Relaxed surfaces of MnNi2 (Cmmm)

Miller indices refer to the conventional cell with roughly a = 10.8 Å, b = 3.6 Å, c = 3.6 Å. A slab's termination, or an adsorbate's site, needn't be the most stable one. Unless it was free, the lattice is the bulk crystal's, which may come from another functional.

A (100) slab (4 Mn and 8 Ni atoms, net moment 20.6 μB), relaxed in r2SCAN:
12
Lattice="3.4677 0 0 0 3.6245 0 0 0 23.3697" pbc="T T F"
Mn 0 1.812 7.083
Ni 1.734 0 7.284
Ni 0 0 8.932
Ni 1.734 1.812 8.925
Ni 1.734 0 10.741
Mn 0 1.812 10.689
Ni 1.734 1.812 12.628
Mn 0 0 12.68
Ni 1.734 0 14.445
Ni 0 1.812 14.438
Ni 1.734 1.812 16.086
Mn 0 0 16.287

A (311) slab (10 Mn and 20 Ni atoms, net moment 51.1 μB), relaxed in r2SCAN:
30
Lattice="5.0162 0 0 1.0878 6.6515 0 0 0 22.6355" pbc="T T F"
Mn 1.095 3.549 7.057
Ni 2.394 1.405 7.247
Ni 4.924 1.395 7.243
Mn 4.733 5.899 7.159
Ni 3.603 3.599 7.255
Ni 2.245 5.894 7.274
Mn 3.707 2.146 9.228
Ni 1.194 2.211 9.227
Ni 4.917 4.468 9.249
Ni 6.096 6.645 9.247
Mn 2.392 4.484 9.289
Ni 3.605 6.642 9.256
Mn 1.309 0.733 11.274
Ni 3.821 0.777 11.305
Ni 2.505 3.043 11.331
Ni 1.199 5.236 11.318
Ni 3.707 5.236 11.318
Mn 5.016 3.087 11.362
Mn 5.021 5.987 13.346
Ni 5.132 1.609 13.408
Mn 2.619 1.674 13.407
Ni 1.318 3.826 13.389
Ni 3.809 3.829 13.38
Ni 2.497 6.004 13.387
Ni 2.722 0.221 15.38
Ni 1.401 2.425 15.393
Ni 3.931 2.415 15.389
Ni 5.168 4.577 15.362
Mn 2.681 4.573 15.477
Mn 0.215 0.271 15.579

A (001) slab (6 Mn and 12 Ni atoms, net moment 31.3 μB), relaxed in r2SCAN with the first 6 atoms held:
18
Lattice="3.6245 0 0 1.8123 5.4878 0 0 0 22.9493" pbc="T T F"
Ni 1.812 0 10.608
Ni 3.625 1.801 10.608
Ni 1.812 3.687 10.608
Ni 0 0 12.342
Mn 1.812 1.753 12.342
Mn 3.625 3.735 12.342
Ni 1.812 0 7.145
Ni 3.625 1.851 7.21
Ni 1.812 3.637 7.21
Ni 0 0 8.791
Mn 1.812 1.744 8.885
Mn 3.625 3.744 8.885
Ni 1.812 0 14.065
Ni 3.625 1.824 14.109
Ni 1.812 3.664 14.109
Ni 0 0 15.689
Mn 1.812 1.689 15.835
Mn 3.625 3.799 15.835

A (201) slab (16 Mn and 32 Ni atoms, net moment 82.5 μB), relaxed in r2SCAN:
48
Lattice="6.7399 0 0 -1.9491 6.982 0 0 0 26.006" pbc="T T F"
Ni 1.303 6.011 7.304
Mn -1.133 5.306 7.634
Mn -0.073 1.883 7.667
Ni 4.228 1.039 8.213
Ni 3.158 4.788 8.226
Ni 1.824 0.444 8.603
Ni 0.823 4.054 8.601
Ni 5.19 3.325 9.073
Ni 4.244 6.834 9.076
Mn 2.718 2.63 9.392
Mn 1.723 6.138 9.681
Ni 0.426 2.005 10.04
Ni -0.602 5.469 10.069
Mn 4.833 1.375 10.6
Mn 3.845 4.808 10.607
Ni 1.399 4.104 11.041
Ni 2.345 0.707 11.053
Ni 6.736 0.003 11.509
Ni -0.967 3.49 11.537
Ni 3.401 2.818 12.028
Ni 2.445 6.339 12.065
Mn -0.016 5.637 12.447
Mn 0.913 2.141 12.49
Ni 5.347 1.496 13.005
Ni 4.399 4.988 13.001
Mn 2.094 4.343 13.516
Mn 3.022 0.847 13.559
Ni 0.561 0.145 13.941
Ni -0.394 3.666 13.978
Ni 3.973 2.994 14.469
Ni 3.011 6.481 14.497
Ni 1.608 2.38 14.965
Ni 0.661 5.777 14.953
Mn 5.902 1.676 15.399
Mn 4.914 5.109 15.407
Ni 3.608 1.015 15.937
Ni 2.58 4.479 15.966
Mn 1.284 0.346 16.325
Mn 0.289 3.854 16.614
Ni 4.557 3.159 16.933
Ni 3.553 6.632 16.93
Ni 2.184 2.43 17.405
Ni 1.183 6.04 17.403
Ni -0.151 1.696 17.78
Ni -1.221 5.444 17.793
Mn 3.08 4.601 18.339
Mn 4.139 1.178 18.372
Ni 1.704 0.473 18.702

A (511) slab (14 Mn and 28 Ni atoms, net moment 71.9 μB), relaxed in r2SCAN:
42
Lattice="5.0162 0 0 -1.5311 8.328 0 0 0 25.2449" pbc="T T F"
Mn 2.167 7.978 7.161
Ni -0.346 8.279 7.282
Ni -0.118 1.866 7.736
Ni 2.461 1.866 7.73
Mn 1.119 3.99 8.047
Ni 3.617 3.983 8.305
Mn -0.276 6.229 8.733
Ni 2.256 6.141 8.823
Ni 0.985 8.3 9.32
Ni 3.46 8.308 9.328
Ni 1.192 2.156 9.833
Mn 3.7 2.075 9.864
Ni -0.096 4.337 10.42
Mn 2.39 4.327 10.484
Ni 1.075 6.442 10.958
Ni 3.599 6.44 10.963
Mn 1.31 0.229 11.451
Ni 3.817 0.227 11.519
Ni 2.509 2.418 12.114
Mn 0.006 2.478 12.132
Ni 1.199 4.559 12.622
Ni 3.707 4.559 12.622
Mn 2.391 6.639 13.113
Ni -0.112 6.699 13.131
Ni 0.111 0.562 13.726
Mn 2.618 0.561 13.794
Ni 1.322 2.675 14.287
Ni 3.814 2.678 14.282
Mn 0.008 4.791 14.761
Ni 2.493 4.781 14.825
Ni 1.205 6.961 15.412
Mn 3.713 7.042 15.381
Ni 1.412 0.817 15.925
Ni 3.954 0.809 15.917
Ni 0.141 2.976 16.422
Mn 2.673 2.889 16.512
Ni 3.796 5.134 16.94
Mn 1.279 5.127 17.198
Ni -0.064 7.251 17.515
Ni 2.516 7.251 17.509
Ni 2.744 0.838 17.963
Mn 0.23 1.139 18.084

A (111) slab (10 Mn and 20 Ni atoms, net moment 51 μB), relaxed in r2SCAN with the first 10 atoms held:
30
Lattice="5.0162 0 0 -1.3095 5.629 0 0 0 25.6734" pbc="T T F"
Mn 1.309 1.43 11.194
Ni 3.818 1.477 11.205
Ni 1.309 5.071 12.026
Ni 3.818 5.071 12.026
Ni 0.111 3.037 12.846
Mn 2.619 3.084 12.857
Ni 1.42 0.919 13.648
Mn 3.928 0.872 13.637
Ni 1.42 4.514 14.468
Ni 3.928 4.514 14.468
Ni -0.029 0.541 7.263
Ni 2.41 0.554 7.277
Mn 2.336 4.146 7.889
Ni -0.161 4.178 8.032
Ni 1.173 2.071 8.726
Mn 3.694 2.007 8.762
Ni 5.008 0.001 9.586
Ni 1.205 5.628 9.592
Mn -0.002 3.637 10.432
Ni 2.508 3.599 10.386
Mn 0.225 2.523 15.279
Ni 2.735 2.481 15.313
Mn 1.555 0.336 16.056
Ni 4.04 0.354 16.114
Ni 1.511 3.927 16.933
Ni 4.062 3.934 16.908
Ni 0.328 1.878 17.676
Mn 2.855 2.037 17.834
Ni 0.321 5.465 18.377
Mn 2.848 5.302 18.512
